Relaxed structures from a DFT study of an adlayer of CO on Si-terminated tetragonal WSi2(112)

They can include metastable forms and reference structures, such as a clean host or a free molecule. Learned potentials proposed many of the starting structures, and made any amorphous part.

A slab (C8O8Si60W24), relaxed in rev-vdW-DF2 with the first 48 atoms held:
100
Lattice="12.8777 0 0 -3.2607 9.6582 0 0 0 25" pbc="T T F"
Si 3.079 3.092 6
Si 9.518 3.092 6
Si -0.154 6.311 6
Si 6.285 6.311 6
Si 3.051 9.531 6
Si 9.49 9.531 6
Si 5.51 2.3 6.67
Si 11.949 2.3 6.67
Si 2.276 5.519 6.67
Si 8.715 5.519 6.67
Si -0.957 8.739 6.67
Si 5.482 8.739 6.67
W 1.479 1.485 7.322
W 7.918 1.485 7.322
W 4.685 4.705 7.322
W 11.124 4.705 7.322
W 1.451 7.924 7.322
W 7.89 7.924 7.322
Si 3.887 0.671 7.973
Si 10.326 0.671 7.973
Si 0.654 3.89 7.973
Si 7.093 3.89 7.973
Si 3.86 7.109 7.973
Si 10.299 7.109 7.973
Si 3.085 3.098 8.643
Si 9.524 3.098 8.643
Si -0.148 6.317 8.643
Si 6.29 6.317 8.643
Si 3.057 9.537 8.643
Si 9.496 9.537 8.643
W 5.493 2.283 9.294
W 11.932 2.283 9.294
W 2.26 5.503 9.294
W 8.699 5.503 9.294
W -0.973 8.722 9.294
W 5.465 8.722 9.294
Si 1.462 1.468 9.946
Si 7.901 1.468 9.946
Si 4.668 4.688 9.946
Si 11.107 4.688 9.946
Si 1.435 7.907 9.946
Si 7.874 7.907 9.946
Si 3.893 0.676 10.616
Si 10.332 0.676 10.616
Si 0.66 3.896 10.616
Si 7.099 3.896 10.616
Si 3.866 7.115 10.616
Si 10.304 7.115 10.616
W 3.092 3.079 11.311
W 9.507 3.088 11.307
W -0.14 6.324 11.309
W 6.266 6.308 11.324
W 3.043 9.508 11.265
W 9.476 9.537 11.31
Si 11.953 2.302 11.868
Si 2.268 5.454 11.939
Si -1.024 8.791 11.859
Si 8.694 5.518 11.973
Si 5.457 8.739 12.038
Si 5.492 2.248 12.086
Si 11.123 4.691 12.526
Si 1.55 7.944 12.505
Si 4.75 4.632 12.607
Si 1.463 1.458 12.699
Si 7.921 7.95 12.704
Si 7.936 1.433 12.764
W 10.403 0.758 13.246
W 0.649 3.906 13.171
W 10.347 7.099 13.153
W 3.858 0.65 13.273
W 7.147 3.896 13.259
W 3.829 7.061 13.318
Si 6.239 6.568 13.838
Si 6.312 0.012 13.858
Si 2.983 3.041 13.889
Si 9.557 3.108 13.868
Si -0.308 7.955 14.035
Si 9.521 9.376 13.963
Si -0.521 2.046 14.418
Si 1.615 6.077 14.393
Si -0.781 5.596 14.508
Si 9.364 5.417 14.788
C 6.891 2.867 14.966
Si 4.066 4.898 14.983
C 9.926 0.133 15.109
C 3.95 7.788 15.195
C 3.841 0.843 15.289
Si 7.161 5.383 15.532
O 6.784 2.257 15.959
C 2.388 5.345 16.029
C 10.902 5.199 16.055
O 6.473 9.471 16.204
C -0.404 1.878 16.275
O 4.003 8.009 16.341
O 3.816 0.929 16.447
C 5.452 4.848 16.406
O 11.019 5.052 17.228
O 2.095 5.178 17.17
O -0.19 1.881 17.404
O 5.217 4.551 17.537

A slab (C8O8Si60W24), relaxed in rev-vdW-DF2 with the first 48 atoms held:
100
Lattice="12.8777 0 0 -3.2607 9.6582 0 0 0 25" pbc="T T F"
Si 3.079 3.092 6
Si 9.518 3.092 6
Si -0.154 6.311 6
Si 6.285 6.311 6
Si 3.051 9.531 6
Si 9.49 9.531 6
Si 5.51 2.3 6.67
Si 11.949 2.3 6.67
Si 2.276 5.519 6.67
Si 8.715 5.519 6.67
Si -0.957 8.739 6.67
Si 5.482 8.739 6.67
W 1.479 1.485 7.322
W 7.918 1.485 7.322
W 4.685 4.705 7.322
W 11.124 4.705 7.322
W 1.451 7.924 7.322
W 7.89 7.924 7.322
Si 3.887 0.671 7.973
Si 10.326 0.671 7.973
Si 0.654 3.89 7.973
Si 7.093 3.89 7.973
Si 3.86 7.109 7.973
Si 10.299 7.109 7.973
Si 3.085 3.098 8.643
Si 9.524 3.098 8.643
Si -0.148 6.317 8.643
Si 6.29 6.317 8.643
Si 3.057 9.537 8.643
Si 9.496 9.537 8.643
W 5.493 2.283 9.294
W 11.932 2.283 9.294
W 2.26 5.503 9.294
W 8.699 5.503 9.294
W -0.973 8.722 9.294
W 5.465 8.722 9.294
Si 1.462 1.468 9.946
Si 7.901 1.468 9.946
Si 4.668 4.688 9.946
Si 11.107 4.688 9.946
Si 1.435 7.907 9.946
Si 7.874 7.907 9.946
Si 3.893 0.676 10.616
Si 10.332 0.676 10.616
Si 0.66 3.896 10.616
Si 7.099 3.896 10.616
Si 3.866 7.115 10.616
Si 10.304 7.115 10.616
W 3.085 3.085 11.264
W 9.523 3.098 11.276
W -0.182 6.311 11.307
W 6.274 6.305 11.332
W 3.046 9.531 11.302
W 9.479 9.514 11.296
Si 5.501 2.294 11.94
Si 11.94 2.304 11.934
Si 2.274 5.521 11.89
Si 8.701 5.529 11.913
Si -0.986 8.716 12.047
Si 5.464 8.736 12.07
Si 7.914 1.48 12.626
Si 1.508 1.488 12.713
Si 11.161 4.619 12.699
Si 4.64 4.701 12.698
Si 1.409 7.945 12.68
Si 7.833 7.922 12.754
W 0.701 3.922 13.127
W 3.926 0.74 13.213
W 10.392 0.757 13.221
W 7.107 3.916 13.167
W 3.818 7.132 13.255
W 10.307 7.079 13.328
Si 9.55 9.456 13.815
Si 9.372 3.025 13.876
Si 3.076 3.155 13.862
Si -0.099 6.375 13.872
Si 2.978 9.475 13.888
Si 6.172 6.386 13.955
Si -0.439 1.986 14.543
C 10.319 4.701 14.544
Si 8.598 5.547 14.519
Si 2.166 5.585 14.499
Si 5.446 2.486 14.606
C 10.061 0.007 15.074
C 3.449 0.131 15.079
C 4.056 7.497 15.229
C -2.405 7.5 15.302
C 6.64 1.168 15.404
Si -0.161 4.113 15.492
Si 6.167 4.533 15.514
O 11.085 4.627 15.685
O 6.701 9.233 16.142
O -0.043 9.476 16.169
C 1.372 5.232 16.317
C 7.795 5.419 16.316
O 7.257 1.024 16.41
O -2.335 7.667 16.446
O 4.159 7.653 16.377
O 1.684 5.49 17.431
O 8.168 5.623 17.423

A slab (C10O10Si60W24), relaxed in rev-vdW-DF2 with the first 48 atoms held:
104
Lattice="12.8777 0 0 -3.2607 9.6582 0 0 0 25" pbc="T T F"
Si 3.079 3.092 6
Si 9.518 3.092 6
Si -0.154 6.311 6
Si 6.285 6.311 6
Si 3.051 9.531 6
Si 9.49 9.531 6
Si 5.51 2.3 6.67
Si 11.949 2.3 6.67
Si 2.276 5.519 6.67
Si 8.715 5.519 6.67
Si -0.957 8.739 6.67
Si 5.482 8.739 6.67
W 1.479 1.485 7.322
W 7.918 1.485 7.322
W 4.685 4.705 7.322
W 11.124 4.705 7.322
W 1.451 7.924 7.322
W 7.89 7.924 7.322
Si 3.887 0.671 7.973
Si 10.326 0.671 7.973
Si 0.654 3.89 7.973
Si 7.093 3.89 7.973
Si 3.86 7.109 7.973
Si 10.299 7.109 7.973
Si 3.085 3.098 8.643
Si 9.524 3.098 8.643
Si -0.148 6.317 8.643
Si 6.29 6.317 8.643
Si 3.057 9.537 8.643
Si 9.496 9.537 8.643
W 5.493 2.283 9.294
W 11.932 2.283 9.294
W 2.26 5.503 9.294
W 8.699 5.503 9.294
W -0.973 8.722 9.294
W 5.465 8.722 9.294
Si 1.462 1.468 9.946
Si 7.901 1.468 9.946
Si 4.668 4.688 9.946
Si 11.107 4.688 9.946
Si 1.435 7.907 9.946
Si 7.874 7.907 9.946
Si 3.893 0.676 10.616
Si 10.332 0.676 10.616
Si 0.66 3.896 10.616
Si 7.099 3.896 10.616
Si 3.866 7.115 10.616
Si 10.304 7.115 10.616
W 3.098 3.057 11.293
W 9.506 3.108 11.305
W 6.277 6.278 11.318
W 3.025 9.53 11.281
W 9.483 9.525 11.301
W -0.166 6.344 11.359
Si 5.517 2.254 11.926
Si 11.94 2.343 11.857
Si -1.03 8.788 11.861
Si 2.235 5.5 11.96
Si 8.696 5.503 11.958
Si 5.475 8.726 12.009
Si 4.694 4.695 12.646
Si 1.588 7.915 12.562
Si 7.944 1.395 12.725
Si 1.473 1.465 12.661
Si 7.839 7.933 12.73
Si 11.21 4.777 12.757
W 10.412 0.74 13.203
W 0.697 3.864 13.199
W 3.864 7.119 13.209
W 3.861 0.661 13.3
W 7.177 3.84 13.343
W 10.205 7.157 13.309
Si 3.009 3.108 13.823
Si 9.72 3.066 13.804
Si 6.215 6.463 13.928
Si -0.285 7.586 13.884
Si 9.478 9.483 13.866
Si 3.087 9.615 13.888
Si -0.535 2.078 14.435
Si 5.207 2.591 14.569
Si 2.658 5.444 14.661
Si 8.593 5.596 14.704
C 7.698 2.878 15.014
Si 0.371 5.594 15.003
C 9.914 0.088 15.05
C 3.066 0.481 15.141
C 3.991 7.684 15.135
C 10.004 4.381 15.278
C 10.386 7.292 15.309
Si 5.809 4.736 15.561
O 7.912 2.357 16.05
O 6.46 9.396 16.136
O 2.595 0.435 16.206
O 10.746 4.242 16.222
C 3.832 4.888 16.166
C -0.513 1.82 16.294
O 4.045 7.85 16.294
C 7.443 5.654 16.374
O -2.354 7.375 16.465
C 0.386 5.483 16.823
O 3.515 4.612 17.285
O -0.418 1.727 17.431
O 7.651 6.083 17.462
O 0.344 5.472 17.972

A slab (C10O10Si60W24), relaxed in rev-vdW-DF2 with the first 48 atoms held:
104
Lattice="12.8777 0 0 -3.2607 9.6582 0 0 0 25" pbc="T T F"
Si 3.079 3.092 6
Si 9.518 3.092 6
Si -0.154 6.311 6
Si 6.285 6.311 6
Si 3.051 9.531 6
Si 9.49 9.531 6
Si 5.51 2.3 6.67
Si 11.949 2.3 6.67
Si 2.276 5.519 6.67
Si 8.715 5.519 6.67
Si -0.957 8.739 6.67
Si 5.482 8.739 6.67
W 1.479 1.485 7.322
W 7.918 1.485 7.322
W 4.685 4.705 7.322
W 11.124 4.705 7.322
W 1.451 7.924 7.322
W 7.89 7.924 7.322
Si 3.887 0.671 7.973
Si 10.326 0.671 7.973
Si 0.654 3.89 7.973
Si 7.093 3.89 7.973
Si 3.86 7.109 7.973
Si 10.299 7.109 7.973
Si 3.085 3.098 8.643
Si 9.524 3.098 8.643
Si -0.148 6.317 8.643
Si 6.29 6.317 8.643
Si 3.057 9.537 8.643
Si 9.496 9.537 8.643
W 5.493 2.283 9.294
W 11.932 2.283 9.294
W 2.26 5.503 9.294
W 8.699 5.503 9.294
W -0.973 8.722 9.294
W 5.465 8.722 9.294
Si 1.462 1.468 9.946
Si 7.901 1.468 9.946
Si 4.668 4.688 9.946
Si 11.107 4.688 9.946
Si 1.435 7.907 9.946
Si 7.874 7.907 9.946
Si 3.893 0.676 10.616
Si 10.332 0.676 10.616
Si 0.66 3.896 10.616
Si 7.099 3.896 10.616
Si 3.866 7.115 10.616
Si 10.304 7.115 10.616
W 3.102 3.075 11.316
W 9.494 3.062 11.33
W 6.278 6.319 11.31
W 3.031 9.522 11.306
W 9.486 9.547 11.295
W -0.16 6.322 11.368
Si 5.516 2.256 11.938
Si 11.924 2.325 11.87
Si 8.739 5.439 11.94
Si -1.031 8.776 11.854
Si 5.4 8.805 11.855
Si 2.241 5.468 11.979
Si 8.014 7.932 12.44
Si 4.722 4.723 12.592
Si 1.595 7.869 12.552
Si 1.461 1.445 12.684
Si 7.913 1.446 12.788
Si 11.199 4.771 12.85
W 0.699 3.836 13.212
W 3.864 0.629 13.278
W 10.339 0.63 13.286
W 3.891 7.084 13.336
W 10.229 7.138 13.282
W 7.132 3.894 13.389
Si 3.022 3.049 13.864
Si 9.752 3.122 13.862
Si -0.279 7.672 13.917
Si 6.223 7.736 13.893
Si 9.474 9.445 13.955
Si 3.027 9.63 13.957
Si -0.591 2.076 14.444
Si 8.032 6.12 14.385
Si 5.294 2.523 14.542
Si 2.559 5.321 14.652
Si 5.543 5.343 14.951
Si 0.299 5.594 14.988
C 3.097 0.49 15.13
C 9.648 0.497 15.166
C 7.846 3.471 15.232
C 10.343 6.577 15.202
C 3.599 7.634 15.257
C 5.967 1.206 15.813
C 3.898 4.78 16.009
C 7.081 6.146 16.113
O 2.661 0.46 16.211
O 9.262 0.431 16.263
C 12.19 1.975 16.305
O 10.436 6.301 16.334
O 8.066 3.279 16.369
O 3.507 7.813 16.41
C 0.434 5.322 16.784
O 5.922 0.832 16.922
O 3.79 4.406 17.141
O 7.154 6.568 17.22
O -0.641 1.969 17.453
O 0.458 5.196 17.93

A slab (C10O10Si60W24), relaxed in rev-vdW-DF2 with the first 48 atoms held:
104
Lattice="12.8777 0 0 -3.2607 9.6582 0 0 0 25" pbc="T T F"
Si 3.079 3.092 6
Si 9.518 3.092 6
Si -0.154 6.311 6
Si 6.285 6.311 6
Si 3.051 9.531 6
Si 9.49 9.531 6
Si 5.51 2.3 6.67
Si 11.949 2.3 6.67
Si 2.276 5.519 6.67
Si 8.715 5.519 6.67
Si -0.957 8.739 6.67
Si 5.482 8.739 6.67
W 1.479 1.485 7.322
W 7.918 1.485 7.322
W 4.685 4.705 7.322
W 11.124 4.705 7.322
W 1.451 7.924 7.322
W 7.89 7.924 7.322
Si 3.887 0.671 7.973
Si 10.326 0.671 7.973
Si 0.654 3.89 7.973
Si 7.093 3.89 7.973
Si 3.86 7.109 7.973
Si 10.299 7.109 7.973
Si 3.085 3.098 8.643
Si 9.524 3.098 8.643
Si -0.148 6.317 8.643
Si 6.29 6.317 8.643
Si 3.057 9.537 8.643
Si 9.496 9.537 8.643
W 5.493 2.283 9.294
W 11.932 2.283 9.294
W 2.26 5.503 9.294
W 8.699 5.503 9.294
W -0.973 8.722 9.294
W 5.465 8.722 9.294
Si 1.462 1.468 9.946
Si 7.901 1.468 9.946
Si 4.668 4.688 9.946
Si 11.107 4.688 9.946
Si 1.435 7.907 9.946
Si 7.874 7.907 9.946
Si 3.893 0.676 10.616
Si 10.332 0.676 10.616
Si 0.66 3.896 10.616
Si 7.099 3.896 10.616
Si 3.866 7.115 10.616
Si 10.304 7.115 10.616
W 3.099 3.057 11.293
W 9.506 3.108 11.305
W 6.277 6.278 11.318
W 3.025 9.53 11.281
W 9.483 9.525 11.301
W -0.166 6.344 11.359
Si 5.517 2.254 11.926
Si 11.94 2.344 11.857
Si -1.03 8.788 11.861
Si 2.235 5.5 11.96
Si 8.697 5.503 11.958
Si 5.475 8.726 12.009
Si 4.695 4.695 12.645
Si 1.589 7.915 12.562
Si 7.944 1.395 12.725
Si 1.473 1.465 12.661
Si 7.84 7.933 12.73
Si 11.21 4.778 12.757
W 10.413 0.741 13.204
W 0.698 3.864 13.198
W 3.865 7.119 13.209
W 3.861 0.661 13.3
W 7.178 3.84 13.343
W 10.205 7.157 13.309
Si 3.01 3.108 13.823
Si 9.72 3.066 13.804
Si 6.216 6.463 13.927
Si -0.284 7.587 13.884
Si 9.478 9.484 13.867
Si 3.087 9.615 13.888
Si -0.535 2.078 14.434
Si 5.208 2.59 14.569
Si 2.659 5.444 14.662
Si 8.593 5.596 14.703
C 7.699 2.879 15.015
Si 0.373 5.595 15.003
C 9.919 0.088 15.052
C 3.063 0.483 15.14
C 3.994 7.684 15.135
C 10.003 4.382 15.277
C 10.387 7.291 15.309
Si 5.81 4.735 15.56
O 7.913 2.358 16.05
O 6.467 9.396 16.138
O 2.591 0.438 16.204
O 10.745 4.243 16.222
C 3.834 4.889 16.166
C -0.501 1.848 16.297
O 4.048 7.85 16.294
C 7.442 5.659 16.372
O -2.353 7.373 16.465
C 0.385 5.469 16.822
O 3.518 4.614 17.286
O -0.389 1.778 17.435
O 7.646 6.094 17.457
O 0.345 5.441 17.971

A slab (C12O12Si60W24), relaxed in rev-vdW-DF2 with the first 48 atoms held:
108
Lattice="12.8777 0 0 -3.2607 9.6582 0 0 0 25" pbc="T T F"
Si 3.079 3.092 6
Si 9.518 3.092 6
Si -0.154 6.311 6
Si 6.285 6.311 6
Si 3.051 9.531 6
Si 9.49 9.531 6
Si 5.51 2.3 6.67
Si 11.949 2.3 6.67
Si 2.276 5.519 6.67
Si 8.715 5.519 6.67
Si -0.957 8.739 6.67
Si 5.482 8.739 6.67
W 1.479 1.485 7.322
W 7.918 1.485 7.322
W 4.685 4.705 7.322
W 11.124 4.705 7.322
W 1.451 7.924 7.322
W 7.89 7.924 7.322
Si 3.887 0.671 7.973
Si 10.326 0.671 7.973
Si 0.654 3.89 7.973
Si 7.093 3.89 7.973
Si 3.86 7.109 7.973
Si 10.299 7.109 7.973
Si 3.085 3.098 8.643
Si 9.524 3.098 8.643
Si -0.148 6.317 8.643
Si 6.29 6.317 8.643
Si 3.057 9.537 8.643
Si 9.496 9.537 8.643
W 5.493 2.283 9.294
W 11.932 2.283 9.294
W 2.26 5.503 9.294
W 8.699 5.503 9.294
W -0.973 8.722 9.294
W 5.465 8.722 9.294
Si 1.462 1.468 9.946
Si 7.901 1.468 9.946
Si 4.668 4.688 9.946
Si 11.107 4.688 9.946
Si 1.435 7.907 9.946
Si 7.874 7.907 9.946
Si 3.893 0.676 10.616
Si 10.332 0.676 10.616
Si 0.66 3.896 10.616
Si 7.099 3.896 10.616
Si 3.866 7.115 10.616
Si 10.304 7.115 10.616
W 3.075 3.074 11.347
W 9.514 3.111 11.316
W -0.167 6.319 11.341
W 6.284 6.277 11.32
W 3.03 9.53 11.288
W 9.472 9.529 11.303
Si -1.04 8.782 11.837
Si 5.509 2.263 11.903
Si 11.952 2.319 11.872
Si 2.219 5.479 11.992
Si 8.705 5.509 11.953
Si 5.481 8.715 11.982
Si 1.583 7.884 12.537
Si 4.725 4.737 12.635
Si 1.49 1.425 12.69
Si 7.942 1.431 12.665
Si 7.839 7.929 12.741
Si 11.234 4.779 12.773
W 10.355 0.727 13.188
W 3.878 7.145 13.226
W 3.853 0.632 13.261
W 10.214 7.152 13.307
W 0.716 3.788 13.41
W 7.141 3.842 13.406
Si 9.708 3.092 13.799
Si 3.071 9.571 13.845
Si 3.26 3.128 13.853
Si -0.287 7.631 13.85
Si 9.49 9.487 13.876
Si 6.224 6.478 13.952
Si 12.102 2.008 14.469
Si 5.526 2.121 14.542
Si 8.584 5.656 14.703
Si 2.84 5.48 14.76
C 9.856 0.006 15.004
Si 0.55 5.743 15.034
C 7.795 2.976 15.089
C 3.969 7.787 15.133
C 3.265 0.313 15.165
C 1.245 3.131 15.232
C 10.01 4.447 15.261
C -2.453 7.301 15.304
Si 5.912 4.726 15.694
O 8.119 2.483 16.114
O 6.42 9.287 16.085
O 10.764 4.325 16.196
O 2.943 0.155 16.271
C 11.907 1.725 16.324
O 1.548 2.782 16.316
C 5.442 2.845 16.344
C 4.02 5.141 16.296
O 3.985 8.014 16.284
C 7.449 5.821 16.368
O -2.307 7.386 16.457
C 0.363 5.533 16.852
O 11.741 1.544 17.44
O 5.109 2.458 17.42
O 7.649 6.371 17.406
O 3.732 5.109 17.457
O 0.238 5.542 17.992

A slab (C12O12Si60W24), relaxed in rev-vdW-DF2 with the first 48 atoms held:
108
Lattice="12.8777 0 0 -3.2607 9.6582 0 0 0 25" pbc="T T F"
Si 3.079 3.092 6
Si 9.518 3.092 6
Si -0.154 6.311 6
Si 6.285 6.311 6
Si 3.051 9.531 6
Si 9.49 9.531 6
Si 5.51 2.3 6.67
Si 11.949 2.3 6.67
Si 2.276 5.519 6.67
Si 8.715 5.519 6.67
Si -0.957 8.739 6.67
Si 5.482 8.739 6.67
W 1.479 1.485 7.322
W 7.918 1.485 7.322
W 4.685 4.705 7.322
W 11.124 4.705 7.322
W 1.451 7.924 7.322
W 7.89 7.924 7.322
Si 3.887 0.671 7.973
Si 10.326 0.671 7.973
Si 0.654 3.89 7.973
Si 7.093 3.89 7.973
Si 3.86 7.109 7.973
Si 10.299 7.109 7.973
Si 3.085 3.098 8.643
Si 9.524 3.098 8.643
Si -0.148 6.317 8.643
Si 6.29 6.317 8.643
Si 3.057 9.537 8.643
Si 9.496 9.537 8.643
W 5.493 2.283 9.294
W 11.932 2.283 9.294
W 2.26 5.503 9.294
W 8.699 5.503 9.294
W -0.973 8.722 9.294
W 5.465 8.722 9.294
Si 1.462 1.468 9.946
Si 7.901 1.468 9.946
Si 4.668 4.688 9.946
Si 11.107 4.688 9.946
Si 1.435 7.907 9.946
Si 7.874 7.907 9.946
Si 3.893 0.676 10.616
Si 10.332 0.676 10.616
Si 0.66 3.896 10.616
Si 7.099 3.896 10.616
Si 3.866 7.115 10.616
Si 10.304 7.115 10.616
W 9.496 9.544 11.249
W 3.069 3.092 11.335
W 9.498 3.059 11.331
W 6.303 6.305 11.307
W 3.028 9.522 11.305
W -0.169 6.298 11.359
Si 8.784 5.435 11.825
Si 5.49 2.272 11.917
Si 2.251 5.515 11.928
Si -1.008 8.705 11.931
Si 5.429 8.748 11.917
Si 11.93 2.282 11.951
Si 7.902 8.097 12.422
Si 4.687 4.779 12.589
Si 1.402 1.472 12.708
Si 7.905 1.451 12.731
Si 1.436 7.952 12.719
Si 11.104 4.729 12.751
W 3.844 0.692 13.349
W 10.358 0.702 13.317
W 10.2 7.108 13.274
W 3.914 7.181 13.324
W 0.635 3.914 13.377
W 7.058 3.894 13.374
Si 7.674 6.261 13.822
Si 6.279 0.036 13.901
Si 3.037 3.176 13.866
Si 9.533 3.173 13.881
Si -0.115 6.373 13.986
Si 6.124 8.022 14.417
Si -1.259 8.924 14.445
Si 9.25 9.305 14.408
Si 5.326 2.52 14.57
Si 2.336 5.598 14.561
Si 12.093 2.114 14.653
Si 5.238 5.564 14.944
C 9.535 0.76 15.152
C 9.979 6.545 15.19
C 3.457 7.824 15.192
C 3.401 0.929 15.307
C 7.604 3.828 15.314
C 0.559 3.961 15.407
C 10.78 3.208 15.598
C -0.345 7.746 15.684
C 6.102 1.406 15.903
C 3.596 4.904 15.961
C 12.606 0.686 16.07
C 6.135 7.059 16.127
O 9.11 0.833 16.237
O 9.867 6.292 16.319
O 3.26 7.991 16.339
O 3.165 1.106 16.442
O 7.801 3.858 16.461
O 0.567 4.031 16.569
O 10.546 3.591 16.685
O -0.002 7.546 16.79
O 6.236 1.05 16.999
O 3.486 4.419 17.043
O 0.031 0.736 17.213
O 6.527 7.085 17.244

A slab (C12O12Si60W24), relaxed in rev-vdW-DF2 with the first 48 atoms held:
108
Lattice="12.8777 0 0 -3.2607 9.6582 0 0 0 25" pbc="T T F"
Si 3.079 3.092 6
Si 9.518 3.092 6
Si -0.154 6.311 6
Si 6.285 6.311 6
Si 3.051 9.531 6
Si 9.49 9.531 6
Si 5.51 2.3 6.67
Si 11.949 2.3 6.67
Si 2.276 5.519 6.67
Si 8.715 5.519 6.67
Si -0.957 8.739 6.67
Si 5.482 8.739 6.67
W 1.479 1.485 7.322
W 7.918 1.485 7.322
W 4.685 4.705 7.322
W 11.124 4.705 7.322
W 1.451 7.924 7.322
W 7.89 7.924 7.322
Si 3.887 0.671 7.973
Si 10.326 0.671 7.973
Si 0.654 3.89 7.973
Si 7.093 3.89 7.973
Si 3.86 7.109 7.973
Si 10.299 7.109 7.973
Si 3.085 3.098 8.643
Si 9.524 3.098 8.643
Si -0.148 6.317 8.643
Si 6.29 6.317 8.643
Si 3.057 9.537 8.643
Si 9.496 9.537 8.643
W 5.493 2.283 9.294
W 11.932 2.283 9.294
W 2.26 5.503 9.294
W 8.699 5.503 9.294
W -0.973 8.722 9.294
W 5.465 8.722 9.294
Si 1.462 1.468 9.946
Si 7.901 1.468 9.946
Si 4.668 4.688 9.946
Si 11.107 4.688 9.946
Si 1.435 7.907 9.946
Si 7.874 7.907 9.946
Si 3.893 0.676 10.616
Si 10.332 0.676 10.616
Si 0.66 3.896 10.616
Si 7.099 3.896 10.616
Si 3.866 7.115 10.616
Si 10.304 7.115 10.616
W 3.008 9.519 11.246
W 3.071 3.071 11.324
W 9.554 3.075 11.338
W 6.287 6.313 11.304
W 9.485 9.549 11.261
W -0.159 6.309 11.365
Si 5.376 8.814 11.846
Si 11.943 2.272 11.921
Si -1.061 8.785 11.854
Si 5.535 2.269 11.953
Si 8.714 5.439 11.96
Si 2.249 5.481 11.96
Si 8.025 7.918 12.416
Si 1.591 7.898 12.542
Si 1.509 1.429 12.646
Si 4.822 4.791 12.796
Si 11.203 4.762 12.769
Si 7.785 1.291 12.943
W 3.866 7.15 13.241
W 10.332 0.572 13.262
W 3.897 0.676 13.307
W 7.225 3.806 13.347
W 10.212 7.13 13.307
W 0.722 3.799 13.396
Si 9.713 3.004 13.841
Si 3.262 3.148 13.796
Si 6.227 7.545 13.821
Si -0.3 7.713 13.88
Si 2.986 9.509 14.134
Si 9.341 9.32 14.248
Si 12.149 1.967 14.426
Si 7.978 6.007 14.471
Si 2.717 5.449 14.661
Si 5.493 2.297 14.784
Si 0.466 5.765 15.004
C 9.598 0.38 15.121
C 7.975 3.26 15.138
C 3.159 0.378 15.157
C 1.133 3.095 15.237
C 10.352 6.573 15.225
C 3.989 7.528 15.21
Si 5.672 4.622 15.296
C 11.022 3.011 15.581
C 6.055 0.694 15.919
C 3.866 4.863 16.141
C 8.998 9.184 16.137
O 2.767 0.212 16.241
O 9.216 0.306 16.218
O 1.386 2.744 16.33
O 8.125 3.033 16.29
C 7.134 5.737 16.272
O 10.48 6.352 16.366
O 4.102 7.672 16.368
O 10.851 3.441 16.664
C 0.443 5.534 16.825
O 6.045 0.48 17.083
O 3.641 4.658 17.295
O 8.969 9.092 17.278
O 7.227 6.136 17.383
O 0.404 5.551 17.973

A slab (C12O12Si60W24), relaxed in rev-vdW-DF2 with the first 48 atoms held:
108
Lattice="12.8777 0 0 -3.2607 9.6582 0 0 0 25" pbc="T T F"
Si 3.079 3.092 6
Si 9.518 3.092 6
Si -0.154 6.311 6
Si 6.285 6.311 6
Si 3.051 9.531 6
Si 9.49 9.531 6
Si 5.51 2.3 6.67
Si 11.949 2.3 6.67
Si 2.276 5.519 6.67
Si 8.715 5.519 6.67
Si -0.957 8.739 6.67
Si 5.482 8.739 6.67
W 1.479 1.485 7.322
W 7.918 1.485 7.322
W 4.685 4.705 7.322
W 11.124 4.705 7.322
W 1.451 7.924 7.322
W 7.89 7.924 7.322
Si 3.887 0.671 7.973
Si 10.326 0.671 7.973
Si 0.654 3.89 7.973
Si 7.093 3.89 7.973
Si 3.86 7.109 7.973
Si 10.299 7.109 7.973
Si 3.085 3.098 8.643
Si 9.524 3.098 8.643
Si -0.148 6.317 8.643
Si 6.29 6.317 8.643
Si 3.057 9.537 8.643
Si 9.496 9.537 8.643
W 5.493 2.283 9.294
W 11.932 2.283 9.294
W 2.26 5.503 9.294
W 8.699 5.503 9.294
W -0.973 8.722 9.294
W 5.465 8.722 9.294
Si 1.462 1.468 9.946
Si 7.901 1.468 9.946
Si 4.668 4.688 9.946
Si 11.107 4.688 9.946
Si 1.435 7.907 9.946
Si 7.874 7.907 9.946
Si 3.893 0.676 10.616
Si 10.332 0.676 10.616
Si 0.66 3.896 10.616
Si 7.099 3.896 10.616
Si 3.866 7.115 10.616
Si 10.304 7.115 10.616
W -0.148 6.301 11.234
W 3.069 3.074 11.34
W 9.522 3.103 11.318
W 6.271 6.3 11.313
W 9.469 9.502 11.326
W 3.06 9.561 11.29
Si 8.637 5.597 11.84
Si 11.948 2.23 11.936
Si 5.475 2.295 11.932
Si 2.245 5.522 11.933
Si -0.944 8.693 11.924
Si 5.481 8.715 11.928
Si -1.551 4.7 12.444
Si 7.954 1.502 12.592
Si 1.49 1.467 12.725
Si 4.646 4.722 12.726
Si 7.877 7.883 12.759
Si 1.32 7.759 12.921
W 3.88 7.184 13.235
W 0.692 3.855 13.304
W 7.101 3.904 13.332
W 10.363 7.082 13.27
W 3.905 0.628 13.364
W 10.341 0.681 13.398
Si 9.489 4.483 13.82
Si 3.044 9.502 13.793
Si 6.237 6.35 13.925
Si 9.58 9.534 13.86
Si 3.197 3.046 13.966
Si -0.143 6.14 14.162
Si 11.272 2.897 14.434
Si 2.536 5.307 14.474
Si 5.793 2.13 14.597
Si -0.829 8.516 14.644
Si 5.31 8.929 14.682
Si 8.736 2.188 14.922
C 9.67 6.903 15.156
C 10.914 0.303 15.291
C 0.733 3.376 15.275
C 7.035 4.455 15.277
C 3.256 6.96 15.282
C 4.09 0.344 15.363
C -2.051 9.65 15.618
C 6.171 7.508 15.699
C 4.534 3.022 15.767
C -0.173 7.048 15.898
C 8.008 0.654 16.029
C 10.254 3.011 16.122
O 9.313 6.833 16.258
O 11.118 0.138 16.431
O 0.802 3.206 16.423
O 7.081 4.629 16.427
O 3.195 7.437 16.372
O 4.213 0.225 16.521
O 0.978 0.425 16.684
O 6.297 7.178 16.82
O 4.263 3.363 16.855
O 0.103 6.945 17.044
O 7.676 0.581 17.168
O 10.282 3.472 17.212
